Relaxed structures: Ge/Si on Si0.63Ge0.37(110)

Each layer is strained to the substrate's lattice, and an alloy is one quasirandom cell.

Bulk Ge, strained in its (110) plane (Ge4), relaxed in r2SCAN+rVV10:
{"group": "Imma", "cell": {"a": 3.898, "b": 4.046, "c": 5.513}, "sites": [["Ge", "4e", 0, 0.25, 0.8777]]}

Bulk Si, strained in its (110) plane (Si4), relaxed in r2SCAN+rVV10:
{"group": "Imma", "cell": {"a": 3.815, "b": 3.898, "c": 5.513}, "sites": [["Si", "4e", 0, 0.25, 0.1237]]}

A superlattice of the two layers (Ge16Si16), relaxed in r2SCAN:
32
Lattice="3.8983 0 0 0 5.513 0 0 0 31.4419" pbc="T T T"
Ge 0 0.029 0.979
Ge 1.949 4.106 0.979
Ge 0 1.359 3.021
Ge 1.949 2.776 3.021
Ge 0 0.017 5.051
Ge 1.949 4.118 5.051
Ge 0 1.362 7.079
Ge 1.949 2.773 7.079
Ge 0 0.016 9.107
Ge 1.949 4.118 9.107
Ge 0 1.362 11.134
Ge 1.949 2.773 11.134
Ge 0 0.019 13.164
Ge 1.949 4.116 13.164
Ge 0 1.35 15.205
Ge 1.949 2.785 15.205
Si 1.949 4.157 17.167
Si 0 5.491 17.167
Si 0 1.39 19.052
Si 1.949 2.745 19.052
Si 1.949 4.143 20.954
Si 0 5.505 20.954
Si 0 1.386 22.859
Si 1.949 2.749 22.859
Si 1.949 4.142 24.765
Si 0 5.505 24.765
Si 0 1.386 26.67
Si 1.949 2.748 26.67
Si 1.949 4.146 28.572
Si 0 5.502 28.572
Si 0 1.4 30.458
Si 1.949 2.735 30.458
